Relaxed structures from a DFT study of these cases:
- W on Ga's site with added F near the interface of amorphous SiO2 on amorphous InGaZnO4 (model 2)
- W on Ga's site near the interface of amorphous SiO2 on amorphous InGaZnO4 (model 2)

They can include metastable forms and reference structures, such as a clean host or a free molecule. Learned potentials proposed many of the starting structures, and made any amorphous part.

A periodic cell (FGa19In20O150Si35WZn20, charge +1, net moment 1 μB), relaxed in r2SCAN:
246
Lattice="11 0 0 0 11 0 0 0 26.7144" pbc="T T T"
O 3.472 9.102 0.05
In 10.979 9.051 0.035
In 8.393 5.851 0.096
Zn 9.018 1.193 0.233
O 6.991 1.496 0.198
Zn 10.721 3.549 0.6
O 7.23 4.002 0.571
O 6.637 6.943 0.709
O 6.766 9.514 0.895
Zn 5.874 0.204 0.957
O 9.725 10.565 0.98
Ga 2.533 10.523 1.066
Zn 2.662 7.59 1.195
O 9.71 7.823 1.256
Zn 2.355 2.565 1.687
O 3.937 6.273 1.688
O 4.209 0.058 1.779
O 9.566 2.439 1.825
O 1.457 9.176 1.807
O 1.028 4.089 1.99
O 1.598 0.86 2.113
O 9.082 5.363 2.088
In 8.476 9.262 2.235
Zn 10.707 6.597 2.322
Zn 10.551 0.731 2.437
In 7.898 3.473 2.584
In 5.699 6.701 2.583
O 3.521 3.323 2.951
O 1.47 6.841 2.952
In 2.827 5.25 3.164
O 6.624 2.031 3.379
O 7.453 7.685 3.424
Ga 4.564 10.289 3.452
O 8.967 10.833 3.549
O 6.757 5.107 3.629
Ga 1.665 8.594 3.636
O 3.57 8.766 3.697
In 0.051 3.604 3.751
Ga 8.481 6.031 3.813
O 6.364 10.238 3.759
Zn 4.827 2.411 3.988
Zn 1.927 0.777 4.13
O 0.233 1.66 4.296
Ga 7.394 0.69 4.417
O 9.162 4.109 4.406
O 4.434 6.268 4.435
O 10.036 6.816 4.399
O 3.829 0.647 4.489
O 0.925 10.026 4.611
O 1.559 4.632 5.032
Zn 6.886 8.717 5.085
Zn 10.124 0.156 5.165
Ga 5.755 5.159 5.313
Ga 3.742 7.717 5.49
O 1.832 7.816 5.525
O 4.605 3.655 5.552
O 8.634 1.367 5.661
In 0.252 6.382 6.018
O 5.041 9.035 5.971
Ga 2.808 3.663 6.082
O 6.697 6.755 6.09
O 8.26 9.618 6.12
O 6.158 0.991 6.285
In 9.048 3.276 6.409
O 7.052 4.247 6.416
In 4.291 0.084 6.508
O 2.544 1.842 6.541
Ga 1.099 9.515 6.461
O 0.044 0.04 6.95
O 9.579 5.336 7.131
O 4.04 6.719 7.114
Zn 7.853 0.405 7.298
Zn 6.177 2.716 7.275
Ga 7.769 5.824 7.306
O 2.7 9.876 7.294
O 10.924 3.07 7.36
O 10.829 8.385 7.387
Ga 0.917 1.547 7.467
Zn 5.657 7.789 7.471
Ga 9.019 8.848 7.567
O 2.922 4.176 7.829
O 1.106 6.247 7.96
O 8.06 2.303 8.155
Ga 2.949 5.967 8.378
O 8.185 7.416 8.377
O 4.409 0.583 8.637
Zn 3.406 2.408 8.586
Zn 0.067 4.58 8.571
O 8.386 10.136 8.803
O 5.354 3.033 9.039
O 7.229 5.231 9.042
Ga 0.658 7.776 9.137
O 5.466 8.71 9.076
O 1.65 1.657 9.198
In 3.574 9.627 9.175
O 2.641 7.635 9.6
Ga 8.737 6.153 9.846
Ga 8.598 2.705 9.852
Ga 5.748 4.612 9.928
O 0.608 9.528 9.948
O 1.436 4.786 10.014
O 4.022 5.475 10.041
Zn 9.904 10.487 9.991
O 9.901 1.445 10.247
O 9.528 4.35 10.237
O 10.336 7.083 10.2
In 7.09 8.937 10.312
In 5.349 1.273 10.402
Ga 0.641 1.761 10.686
O 7.306 2.145 11.102
O 3.723 2.641 11.065
W 2.677 4.114 11.119
O 3.504 10.46 11.084
Ga 3.704 7.052 11.204
O 7.915 7.117 11.218
O 6.166 10.593 11.376
O 8.823 9.714 11.526
O 6.123 4.776 11.681
In 1.61 9.835 11.766
O 1.066 3.205 11.872
O 5.304 7.817 11.857
Zn 10.5 4.578 12.01
O 0.732 0.661 12.139
In 9.675 7.911 12.287
In 7.819 0.441 12.387
O 2.98 5.508 12.402
O 2.694 8.086 12.381
In 6.731 6.415 12.844
In 4.478 9.61 12.785
Zn 6.666 3.363 12.884
O 10.772 6.243 12.854
Zn 1.39 7.009 13.405
O 0.37 8.951 13.462
O 6.437 1.589 13.6
In 0.657 1.983 13.73
O 10.153 3.422 13.727
F 4.802 3.635 13.687
O 7.937 4.757 13.705
O 9.25 0.689 13.809
O 2.571 10.361 13.823
O 8.2 7.644 13.891
O 5.626 10.284 14.319
In 3.591 5.086 14.377
O 5.302 6.411 14.449
O 2.268 3.012 14.608
Si 1.267 9.812 14.563
Si 9.024 4.082 14.711
Si 5.754 0.794 14.858
O 0.338 0.092 15.066
O 2.256 6.498 15.176
Si 9.662 10.991 15.181
O 4.329 1.417 15.352
Si 8.24 8.139 15.436
O 9.064 9.528 15.426
O 8.13 3.016 15.542
Si 3.246 2.495 15.798
Si 5.385 7.284 15.834
O 9.816 4.935 15.862
O 4.089 8.25 15.886
O 1.517 8.912 15.877
O 6.699 8.18 15.954
O 6.726 0.915 16.171
O 3.989 3.952 16.225
Si 2.579 7.745 16.207
O 9.34 0.883 16.473
O 8.963 7.224 16.538
Si 8.017 1.797 16.589
O 2.371 2.002 17.036
O 5.231 6.157 17.003
Si 9.402 5.814 17.169
Si 4.741 4.703 17.496
O 2.503 7.406 17.765
O 5.953 3.799 17.981
O 8.227 5.056 17.988
O 8.036 2.368 18.098
O 10.567 6.13 18.243
O 0.467 0.746 18.307
Si 1.749 1.744 18.493
Si 7.45 3.782 18.609
O 3.649 4.795 18.653
O 1.28 3.131 19.181
Si 2.551 7.844 19.328
O 9.835 9.691 19.312
O 2.875 1.009 19.406
O 3.01 9.371 19.543
Si 10.755 0.021 19.572
Si 10.839 6.496 19.809
O 1.093 7.507 19.912
O 3.601 6.939 20.136
O 7.435 3.823 20.217
Si 3.783 5.345 20.181
Si 2.584 10.714 20.349
O 9.827 1.091 20.37
O 9.651 7.355 20.518
Si 1.22 3.879 20.623
O 0.12 5.077 20.562
O 0.99 10.629 20.561
O 5.25 5.119 20.733
Si 9.264 8.925 20.669
O 2.644 4.561 21.003
O 7.67 9.001 21.006
Si 6.497 4.384 21.417
O 0.953 2.73 21.728
Si 9.342 0.551 21.825
O 3.284 10.914 21.774
O 7.722 0.502 21.908
O 9.819 9.948 21.865
Si 7.173 9.985 22.226
O 5.888 3.159 22.277
O 7.274 5.458 22.305
O 5.579 9.868 22.262
Si 4.358 10.668 22.945
O 9.99 1.486 22.966
Si 0.425 2.224 23.162
O 9.58 4.991 23.397
O 8.777 7.406 23.374
Si 8.223 5.881 23.54
O 4.947 1.046 23.555
Si 5.336 2.603 23.669
O 7.769 9.719 23.718
O 1.352 1.2 24.029
O 3.964 3.345 24.191
O 0.453 3.481 24.164
O 3.708 9.826 24.158
O 0.92 6.001 24.272
Si 8.823 8.674 24.381
Si 10.754 4.888 24.476
O 6.485 2.872 24.792
O 3.222 7.304 24.802
O 10.26 9.192 24.827
O 7.533 5.651 24.953
Si 3.944 8.684 25.276
Si 2.037 6.361 25.386
O 5.548 8.448 25.401
Si 1.175 1.276 25.65
Si 3.457 3.518 25.715
O 8.117 8.197 25.793
O 2.723 4.941 25.915
O 10.212 4.913 26.029
O 10.767 1.867 26.191
O 2.376 2.346 26.245
O 1.474 10.812 26.26
Si 6.369 2.954 26.408
Si 6.679 8.295 26.521
O 1.288 7.156 26.583
O 4.75 3.191 26.686

A periodic cell (FGa19In20O150Si35WZn20, charge +2), relaxed in r2SCAN:
246
Lattice="11 0 0 0 11 0 0 0 26.7144" pbc="T T T"
O 3.471 9.115 0.05
In 10.968 9.062 0.028
In 8.379 5.839 0.075
Zn 9.009 1.203 0.226
O 6.991 1.498 0.196
Zn 10.719 3.558 0.583
O 7.222 4.002 0.568
O 6.641 6.938 0.716
Zn 5.857 0.19 0.895
O 6.752 9.505 0.91
Ga 2.524 10.539 1.05
O 9.714 10.58 0.987
Zn 2.652 7.612 1.176
O 9.713 7.847 1.268
Zn 2.349 2.59 1.664
O 3.922 6.308 1.687
O 4.203 0.081 1.751
O 9.57 2.469 1.845
O 1.464 9.188 1.806
O 1.02 4.123 1.974
O 1.586 0.883 2.099
O 9.063 5.383 2.086
In 8.472 9.267 2.241
Zn 10.704 6.601 2.304
Zn 10.541 0.744 2.42
In 7.881 3.496 2.581
In 5.689 6.724 2.579
O 3.499 3.355 2.94
O 1.447 6.86 2.985
In 2.808 5.277 3.149
O 6.601 2.059 3.372
O 7.426 7.716 3.447
Ga 4.541 10.338 3.424
O 8.925 10.853 3.548
O 6.738 5.135 3.643
Ga 1.644 8.621 3.63
In 0.018 3.613 3.709
Ga 8.46 6.061 3.802
O 3.547 8.828 3.759
O 6.313 10.251 3.832
Zn 4.812 2.464 3.972
Zn 1.901 0.799 4.102
O 0.217 1.687 4.3
Ga 7.366 0.715 4.401
O 9.155 4.147 4.415
O 4.414 6.319 4.422
O 10.001 6.863 4.394
O 3.801 0.7 4.456
O 0.872 10.05 4.579
O 1.528 4.651 5.033
Zn 10.086 0.207 5.142
Zn 6.838 8.729 5.13
Ga 5.716 5.214 5.319
Ga 3.717 7.758 5.49
O 8.593 1.409 5.649
O 4.58 3.696 5.552
O 1.798 7.861 5.551
In 0.234 6.376 5.96
Ga 2.788 3.703 6.086
O 6.633 6.805 6.14
O 5.004 9.058 6.108
O 8.194 9.661 6.172
O 6.122 1.044 6.29
In 9.015 3.31 6.405
O 7.02 4.288 6.421
Ga 1.024 9.545 6.421
In 4.261 0.141 6.457
O 2.527 1.885 6.541
O 10.977 0.072 6.929
O 4.006 6.673 7.066
Zn 6.143 2.763 7.248
O 9.513 5.377 7.161
O 2.616 10.014 7.229
Zn 7.823 0.432 7.284
Ga 7.708 5.855 7.325
Ga 0.89 1.562 7.429
O 10.877 3.08 7.396
O 10.767 8.432 7.401
Zn 5.537 7.787 7.573
Ga 8.952 8.876 7.607
O 2.913 4.192 7.85
O 1.028 6.224 7.9
O 8.044 2.302 8.169
Ga 2.87 5.997 8.325
O 8.063 7.473 8.429
O 4.432 0.596 8.621
Zn 3.383 2.431 8.597
Zn 10.986 4.63 8.55
O 8.293 10.144 8.87
O 5.357 3.07 9.041
O 7.214 5.233 9.072
Ga 0.619 7.817 9.078
In 3.378 9.793 9.119
O 1.647 1.592 9.162
O 2.559 7.726 9.375
O 5.168 8.432 9.365
Ga 8.632 2.699 9.845
Ga 8.73 6.162 9.833
Ga 5.718 4.644 9.962
O 1.497 4.909 9.974
O 0.604 9.574 9.958
Zn 9.857 10.46 10.017
O 4.013 5.59 10.094
O 10.319 7.107 10.146
O 9.557 4.349 10.232
In 5.466 1.306 10.308
O 9.904 1.426 10.327
In 7.046 8.886 10.385
Ga 0.675 1.68 10.663
Ga 4.031 7.41 10.768
O 3.631 2.836 10.888
O 7.338 2.176 11.116
O 3.514 10.476 11.076
W 2.559 4.229 11.198
O 7.961 7.072 11.253
O 6.193 10.643 11.338
O 8.82 9.687 11.577
O 6.09 4.789 11.718
O 1.073 3.238 11.8
In 1.652 9.77 11.773
O 5.497 7.922 11.92
Zn 10.374 4.578 12.06
O 2.838 7.978 12.131
O 0.886 0.675 12.156
In 9.707 7.887 12.305
In 7.856 0.445 12.404
O 2.754 5.285 12.635
O 10.85 6.241 12.792
In 4.539 9.645 12.786
Zn 6.682 3.359 12.882
In 6.777 6.405 12.882
Zn 1.538 6.957 13.279
O 0.478 8.875 13.438
O 6.505 1.59 13.626
O 10.207 3.423 13.736
F 4.805 3.593 13.681
O 8.007 4.729 13.665
O 9.361 0.689 13.782
In 0.64 1.925 13.772
O 2.657 10.225 13.82
O 8.266 7.593 13.928
O 5.732 10.272 14.306
In 3.684 5.053 14.5
O 5.348 6.398 14.468
O 2.284 2.893 14.616
Si 1.336 9.735 14.575
Si 9.063 4.074 14.723
Si 5.825 0.775 14.879
O 0.403 0.022 15.047
O 2.325 6.5 15.152
Si 9.722 10.971 15.169
O 4.378 1.352 15.36
O 9.082 9.529 15.4
O 8.167 3.005 15.535
Si 8.289 8.12 15.462
Si 3.264 2.4 15.81
O 9.836 4.945 15.863
Si 5.428 7.254 15.869
O 4.139 8.226 15.937
O 1.556 8.875 15.909
O 6.749 8.139 15.984
O 6.795 0.898 16.189
Si 2.624 7.71 16.234
O 4.014 3.86 16.254
O 9.416 0.893 16.442
Si 8.083 1.792 16.596
O 9.036 7.242 16.574
O 2.394 1.915 17.048
O 5.248 6.081 16.991
Si 9.432 5.809 17.188
Si 4.768 4.634 17.525
O 2.529 7.351 17.783
O 5.989 3.741 18.002
O 8.227 5.056 17.97
O 8.117 2.371 18.096
O 0.473 0.697 18.316
O 10.592 6.083 18.27
Si 1.755 1.693 18.508
Si 7.493 3.767 18.619
O 3.661 4.748 18.658
O 1.292 3.093 19.174
Si 2.567 7.803 19.347
O 9.831 9.649 19.321
O 2.88 0.967 19.425
O 3.032 9.329 19.556
Si 10.76 10.973 19.582
Si 10.857 6.463 19.835
O 1.104 7.482 19.924
O 7.487 3.813 20.224
Si 3.797 5.297 20.189
O 3.608 6.889 20.155
O 9.84 1.054 20.372
Si 2.588 10.668 20.362
O 9.662 7.318 20.537
Si 1.238 3.836 20.622
O 0.148 5.044 20.58
O 0.995 10.569 20.564
O 5.279 5.077 20.7
Si 9.264 8.888 20.684
O 2.669 4.501 21.008
O 7.67 8.962 21.017
Si 6.524 4.369 21.413
O 0.956 2.687 21.721
Si 9.339 0.523 21.824
O 3.275 10.888 21.789
O 7.718 0.475 21.892
O 9.815 9.92 21.875
Si 7.167 9.962 22.222
O 5.913 3.148 22.275
O 7.273 5.468 22.293
O 5.574 9.849 22.258
Si 4.363 10.658 22.947
O 9.977 1.467 22.965
Si 0.412 2.206 23.156
O 9.572 4.989 23.388
O 8.783 7.406 23.381
O 4.956 1.039 23.546
Si 8.219 5.884 23.531
Si 5.343 2.596 23.661
O 7.754 9.712 23.722
O 1.34 1.19 24.03
O 0.44 3.471 24.15
O 3.968 3.338 24.181
O 3.715 9.83 24.169
O 0.917 5.995 24.269
Si 8.817 8.677 24.382
Si 10.747 4.883 24.462
O 6.485 2.869 24.79
O 3.213 7.306 24.812
O 10.249 9.209 24.829
O 7.517 5.652 24.939
Si 3.943 8.683 25.279
Si 2.028 6.356 25.386
O 5.545 8.439 25.411
Si 1.163 1.277 25.646
Si 3.455 3.514 25.701
O 8.118 8.196 25.801
O 2.719 4.936 25.91
O 10.201 4.913 26.016
O 10.757 1.872 26.197
O 2.369 2.346 26.238
O 1.454 10.812 26.259
Si 6.362 2.954 26.402
Si 6.679 8.289 26.526
O 1.274 7.15 26.586
O 4.744 3.185 26.681

A periodic cell (FGa19In20O150Si35WZn20, net moment 2 μB), relaxed in r2SCAN:
246
Lattice="11 0 0 0 11 0 0 0 26.7144" pbc="T T T"
In 10.976 9.046 0.034
O 3.463 9.098 0.042
In 8.4 5.868 0.112
Zn 9.014 1.183 0.231
O 6.986 1.496 0.177
Zn 10.707 3.543 0.607
O 7.226 4.008 0.561
O 6.632 6.956 0.7
O 6.766 9.529 0.89
Zn 5.886 0.228 1.002
O 9.725 10.554 0.975
Ga 2.528 10.522 1.064
Zn 2.652 7.585 1.199
O 9.696 7.8 1.231
Zn 2.338 2.562 1.702
O 3.934 6.271 1.676
O 4.202 0.053 1.776
O 9.541 2.424 1.8
O 1.445 9.174 1.796
O 1.014 4.077 1.991
O 1.589 0.854 2.105
O 9.075 5.353 2.089
In 8.473 9.254 2.238
Zn 10.692 6.593 2.336
Zn 10.535 0.735 2.444
In 7.888 3.466 2.583
In 5.692 6.704 2.582
O 3.542 3.333 2.915
O 1.468 6.84 2.934
In 2.83 5.25 3.165
O 6.61 2.01 3.349
O 7.452 7.679 3.418
Ga 4.553 10.282 3.453
O 8.955 10.831 3.543
O 6.743 5.1 3.623
Ga 1.654 8.59 3.633
O 3.558 8.761 3.684
O 6.356 10.231 3.748
In 0.054 3.618 3.778
Ga 8.47 6.02 3.821
Zn 4.818 2.407 3.98
Zn 1.913 0.772 4.134
O 0.217 1.657 4.278
Ga 7.376 0.686 4.423
O 9.145 4.105 4.402
O 4.427 6.268 4.432
O 10.032 6.814 4.386
O 3.818 0.647 4.48
O 0.911 10.023 4.604
O 1.568 4.636 5.029
Zn 6.881 8.711 5.083
Zn 10.109 0.15 5.166
Ga 5.747 5.157 5.312
O 4.599 3.648 5.542
Ga 3.734 7.714 5.489
O 1.825 7.814 5.515
O 8.627 1.369 5.655
In 0.243 6.384 6.02
O 5.034 9.032 5.961
Ga 2.807 3.658 6.085
O 6.694 6.755 6.087
O 8.257 9.617 6.112
O 6.156 0.988 6.266
In 9.039 3.276 6.413
O 7.039 4.245 6.421
In 4.283 0.084 6.503
O 2.532 1.837 6.532
Ga 1.09 9.514 6.458
O 0.035 0.039 6.947
O 9.57 5.337 7.133
O 4.038 6.714 7.11
Zn 7.847 0.406 7.298
Zn 6.168 2.709 7.28
Ga 7.759 5.824 7.311
O 2.694 9.869 7.286
O 10.921 3.071 7.354
O 10.823 8.38 7.381
Ga 0.911 1.545 7.468
Zn 5.649 7.792 7.471
Ga 9.014 8.848 7.563
O 2.926 4.171 7.831
O 1.106 6.246 7.962
O 8.055 2.301 8.158
Ga 2.949 5.964 8.377
O 8.18 7.419 8.382
O 4.405 0.58 8.629
Zn 3.406 2.402 8.586
Zn 0.058 4.582 8.567
O 8.388 10.14 8.799
O 5.35 3.026 9.049
O 7.226 5.23 9.049
Ga 0.661 7.776 9.137
O 5.458 8.705 9.083
O 1.647 1.656 9.198
In 3.565 9.627 9.173
O 2.644 7.627 9.603
Ga 8.738 6.154 9.847
Ga 8.595 2.706 9.855
Ga 5.745 4.606 9.933
O 0.622 9.531 9.942
O 1.426 4.779 10.013
O 4.017 5.469 10.046
Zn 9.913 10.485 9.98
O 9.527 4.351 10.241
O 10.339 7.084 10.204
O 9.897 1.443 10.257
In 7.097 8.938 10.305
In 5.337 1.257 10.41
Ga 0.639 1.762 10.689
O 7.309 2.151 11.118
O 3.712 2.645 11.084
W 2.672 4.119 11.117
O 3.514 10.472 11.087
Ga 3.707 7.056 11.201
O 7.921 7.115 11.226
O 6.176 10.583 11.397
O 8.841 9.716 11.526
O 6.114 4.774 11.69
In 1.617 9.837 11.768
O 1.06 3.208 11.879
O 5.305 7.808 11.872
Zn 10.501 4.582 12.005
O 0.737 0.662 12.144
In 9.684 7.911 12.283
In 7.844 0.446 12.38
O 2.976 5.51 12.408
O 2.697 8.091 12.384
In 6.734 6.414 12.845
In 4.5 9.619 12.78
Zn 6.672 3.351 12.871
O 10.773 6.24 12.868
Zn 1.395 7.012 13.399
O 0.38 8.951 13.482
O 6.455 1.58 13.617
In 0.663 1.989 13.729
O 10.155 3.424 13.738
F 4.828 3.634 13.721
O 7.933 4.756 13.718
O 9.261 0.695 13.823
O 2.581 10.367 13.834
O 8.207 7.644 13.902
O 5.62 10.278 14.348
In 3.598 5.09 14.37
O 5.311 6.411 14.468
O 2.281 3.02 14.61
Si 1.28 9.816 14.573
Si 9.025 4.082 14.715
Si 5.766 0.789 14.87
O 0.348 0.09 15.085
O 2.265 6.502 15.184
Si 9.675 10.993 15.191
O 4.344 1.423 15.37
Si 8.249 8.142 15.441
O 9.066 9.535 15.443
O 8.136 3.02 15.559
Si 3.259 2.502 15.797
Si 5.397 7.283 15.848
O 9.819 4.935 15.87
O 4.102 8.248 15.914
O 1.534 8.921 15.893
O 6.712 8.177 15.974
O 6.734 0.913 16.19
O 3.995 3.96 16.234
Si 2.588 7.745 16.213
O 9.349 0.884 16.487
O 8.978 7.232 16.548
Si 8.025 1.797 16.598
O 2.38 2.011 17.036
O 5.249 6.159 17.025
Si 9.406 5.816 17.17
Si 4.748 4.706 17.502
O 2.503 7.399 17.773
O 5.955 3.797 17.996
O 8.228 5.063 17.994
O 8.045 2.372 18.109
O 10.571 6.124 18.249
O 0.476 0.748 18.303
Si 1.757 1.749 18.488
Si 7.455 3.785 18.613
O 3.655 4.798 18.66
O 1.285 3.134 19.18
Si 2.551 7.843 19.33
O 9.841 9.691 19.305
O 2.88 1.011 19.405
O 3.013 9.371 19.543
Si 10.76 0.022 19.564
Si 10.843 6.496 19.811
O 1.093 7.512 19.918
O 3.598 6.94 20.147
O 7.443 3.833 20.222
Si 3.787 5.347 20.186
Si 2.587 10.716 20.346
O 9.831 1.093 20.359
O 9.652 7.357 20.516
Si 1.226 3.878 20.624
O 0.129 5.08 20.567
O 0.993 10.63 20.556
O 5.255 5.128 20.738
Si 9.266 8.928 20.662
O 2.651 4.558 21.007
O 7.672 9.005 20.994
Si 6.5 4.387 21.421
O 0.955 2.724 21.722
Si 9.341 0.555 21.813
O 3.288 10.917 21.77
O 7.72 0.506 21.885
O 9.82 9.953 21.854
Si 7.174 9.99 22.214
O 5.884 3.156 22.267
O 7.271 5.458 22.316
O 5.58 9.87 22.251
Si 4.361 10.669 22.942
O 9.984 1.492 22.954
Si 0.423 2.224 23.158
O 9.584 5.005 23.393
O 8.766 7.418 23.364
O 4.955 1.045 23.547
Si 8.226 5.89 23.546
Si 5.336 2.605 23.666
O 7.776 9.735 23.702
O 1.347 1.198 24.019
O 0.45 3.485 24.15
O 3.707 9.825 24.148
O 3.961 3.341 24.18
O 0.925 6 24.261
Si 8.821 8.684 24.376
Si 10.755 4.892 24.476
O 6.487 2.883 24.78
O 3.226 7.305 24.786
O 10.262 9.191 24.817
O 7.545 5.665 24.961
Si 3.942 8.685 25.274
Si 2.041 6.362 25.376
O 5.546 8.458 25.392
Si 1.173 1.274 25.645
Si 3.454 3.514 25.707
O 8.108 8.221 25.782
O 2.727 4.941 25.899
O 10.214 4.911 26.024
O 10.761 1.865 26.174
O 2.372 2.346 26.228
O 1.476 10.81 26.248
Si 6.371 2.958 26.4
Si 6.675 8.311 26.52
O 1.29 7.158 26.567
O 4.751 3.19 26.669

A periodic cell (FGa19In20O150Si35WZn20, charge +1, net moment 1 μB), relaxed in r2SCAN:
246
Lattice="11 0 0 0 11 0 0 0 26.7144" pbc="T T T"
In 8.368 5.832 0.089
O 3.459 9.114 0.051
In 10.962 9.059 0.05
Zn 9.004 1.194 0.237
O 6.981 1.489 0.182
Zn 10.7 3.551 0.597
O 7.212 3.994 0.569
O 6.632 6.939 0.723
Zn 5.862 0.197 0.93
O 6.755 9.507 0.919
O 9.711 10.575 1.002
Ga 2.517 10.538 1.061
Zn 2.644 7.606 1.192
O 9.701 7.843 1.282
Zn 2.329 2.585 1.679
O 3.922 6.302 1.69
O 4.2 0.067 1.76
O 9.542 2.453 1.828
O 1.456 9.187 1.811
O 1 4.109 1.985
O 1.585 0.876 2.109
O 9.051 5.371 2.087
Zn 10.69 6.596 2.324
In 8.463 9.265 2.268
Zn 10.527 0.745 2.442
In 7.869 3.478 2.593
In 5.682 6.718 2.595
O 3.512 3.36 2.911
O 1.451 6.856 2.963
In 2.81 5.273 3.165
O 6.588 2.032 3.368
Ga 4.535 10.319 3.435
O 7.422 7.699 3.458
O 6.725 5.119 3.646
Ga 1.64 8.611 3.641
O 8.908 10.853 3.563
In 0.019 3.621 3.74
Ga 8.449 6.04 3.811
O 3.542 8.81 3.758
O 6.309 10.23 3.833
Zn 4.799 2.452 3.969
Zn 1.893 0.794 4.131
O 0.197 1.676 4.278
Ga 7.337 0.707 4.447
O 9.137 4.131 4.412
O 4.406 6.309 4.43
O 10.005 6.835 4.382
O 3.8 0.686 4.459
O 0.865 10.045 4.583
O 1.527 4.644 5.025
Zn 6.826 8.712 5.149
Zn 10.073 0.197 5.154
Ga 5.703 5.192 5.332
O 4.556 3.684 5.532
Ga 3.701 7.736 5.514
O 1.784 7.846 5.538
O 8.598 1.409 5.661
In 0.203 6.382 5.994
Ga 2.772 3.682 6.087
O 6.616 6.786 6.144
O 4.996 9.036 6.112
O 8.201 9.646 6.165
O 6.136 1.02 6.266
In 9.017 3.312 6.424
O 7.002 4.268 6.426
Ga 1.016 9.539 6.429
In 4.262 0.126 6.466
O 2.498 1.859 6.501
O 10.974 0.069 6.934
O 9.505 5.375 7.138
O 3.98 6.649 7.083
O 2.617 9.982 7.223
Zn 7.844 0.426 7.307
Zn 6.165 2.726 7.285
Ga 7.703 5.844 7.329
Ga 0.886 1.56 7.444
O 10.895 3.093 7.38
O 10.762 8.412 7.385
Zn 5.516 7.757 7.59
Ga 8.947 8.859 7.611
O 2.897 4.16 7.846
O 1.027 6.217 7.905
O 8.048 2.304 8.163
Ga 2.859 5.956 8.372
O 8.055 7.459 8.428
O 4.429 0.579 8.601
Zn 3.392 2.417 8.606
Zn 0.045 4.592 8.61
O 8.309 10.137 8.859
O 5.344 3.04 9.044
O 7.231 5.207 9.066
Ga 0.632 7.801 9.084
In 3.38 9.771 9.124
O 1.653 1.6 9.164
O 2.567 7.71 9.394
O 5.173 8.43 9.37
Ga 8.741 6.138 9.846
Ga 8.607 2.698 9.857
O 0.629 9.571 9.923
Ga 5.74 4.61 9.956
O 1.49 4.909 9.999
Zn 9.88 10.466 10.013
O 4.062 5.589 10.053
O 10.312 7.12 10.139
O 9.556 4.343 10.221
O 9.905 1.431 10.265
In 5.332 1.276 10.406
In 7.053 8.871 10.392
Ga 0.66 1.748 10.665
Ga 4.046 7.375 10.791
O 3.716 2.701 11.012
O 7.31 2.157 11.108
W 2.685 4.184 11.138
O 3.539 10.547 11.057
O 7.968 7.058 11.256
O 6.189 10.614 11.35
O 8.829 9.681 11.556
O 6.105 4.776 11.709
In 1.659 9.822 11.747
O 1.07 3.218 11.81
O 5.513 7.906 11.924
Zn 10.527 4.577 12.01
O 0.801 0.662 12.124
O 2.878 8.072 12.118
In 9.719 7.888 12.304
In 7.846 0.44 12.381
O 2.84 5.401 12.562
O 10.863 6.252 12.79
In 4.529 9.633 12.779
Zn 6.689 3.349 12.883
In 6.781 6.389 12.889
Zn 1.588 6.936 13.191
O 0.488 8.893 13.405
O 6.481 1.572 13.612
In 0.694 1.983 13.707
O 10.202 3.426 13.73
F 4.86 3.6 13.734
O 7.979 4.729 13.695
O 9.301 0.685 13.786
O 2.647 10.283 13.796
O 8.273 7.597 13.925
O 5.69 10.267 14.321
In 3.645 5.057 14.422
O 5.345 6.397 14.473
Si 1.329 9.764 14.541
O 2.31 2.937 14.612
Si 9.065 4.072 14.713
Si 5.812 0.772 14.875
O 0.393 0.051 15.012
O 2.32 6.524 15.132
Si 9.719 10.979 15.154
O 4.382 1.373 15.385
O 9.109 9.522 15.408
O 8.176 3.001 15.54
Si 8.293 8.126 15.456
Si 3.282 2.443 15.81
O 9.836 4.942 15.863
Si 5.429 7.266 15.858
O 4.142 8.241 15.93
O 1.566 8.913 15.882
O 6.751 8.155 15.971
O 6.795 0.89 16.179
O 4.016 3.909 16.241
Si 2.619 7.731 16.199
O 9.414 0.88 16.447
Si 8.082 1.781 16.587
O 9.02 7.238 16.579
O 2.402 1.964 17.05
O 5.27 6.12 17.014
Si 9.43 5.806 17.181
Si 4.774 4.668 17.506
O 2.513 7.377 17.756
O 5.983 3.758 17.991
O 8.24 5.047 17.981
O 8.098 2.358 18.094
O 0.482 0.727 18.314
O 10.59 6.09 18.267
Si 1.766 1.724 18.502
Si 7.485 3.761 18.608
O 3.671 4.766 18.652
O 1.296 3.115 19.184
Si 2.565 7.823 19.315
O 9.839 9.673 19.319
O 2.885 0.991 19.424
O 3.024 9.351 19.533
Si 10.766 -0.001 19.574
Si 10.861 6.479 19.825
O 1.109 7.496 19.912
O 3.613 6.918 20.128
O 7.467 3.805 20.218
Si 3.803 5.326 20.174
Si 2.592 10.685 20.349
O 9.842 1.074 20.371
O 9.671 7.339 20.533
Si 1.245 3.863 20.627
O 0.15 5.066 20.586
O 0.999 10.594 20.561
O 5.278 5.11 20.71
Si 9.274 8.908 20.679
O 2.675 4.536 21.004
O 7.681 8.98 21.017
Si 6.516 4.374 21.407
O 0.97 2.714 21.731
Si 9.348 0.538 21.824
O 3.284 10.883 21.778
O 7.727 0.487 21.901
O 9.825 9.936 21.873
Si 7.179 9.972 22.227
O 5.892 3.158 22.27
O 7.281 5.457 22.295
O 5.585 9.857 22.264
Si 4.364 10.659 22.944
O 9.987 1.484 22.962
Si 0.423 2.22 23.16
O 9.575 4.988 23.396
O 8.778 7.403 23.386
O 4.947 1.044 23.541
Si 8.22 5.879 23.537
Si 5.331 2.603 23.659
O 7.766 9.716 23.725
O 1.342 1.195 24.032
O 3.956 3.34 24.182
O 0.447 3.478 24.162
O 3.717 9.827 24.165
O 0.915 6 24.275
Si 8.817 8.671 24.393
Si 10.748 4.886 24.474
O 6.477 2.873 24.784
O 3.215 7.307 24.812
O 10.25 9.196 24.842
O 7.517 5.647 24.944
Si 3.94 8.685 25.284
Si 2.028 6.361 25.391
O 5.542 8.446 25.42
Si 1.158 1.278 25.65
Si 3.446 3.514 25.705
O 8.111 8.194 25.806
O 2.718 4.939 25.912
O 10.197 4.913 26.025
O 10.749 1.869 26.192
O 2.359 2.349 26.24
O 1.453 10.814 26.262
Si 6.356 2.948 26.399
Si 6.675 8.292 26.538
O 1.274 7.154 26.587
O 4.738 3.18 26.676
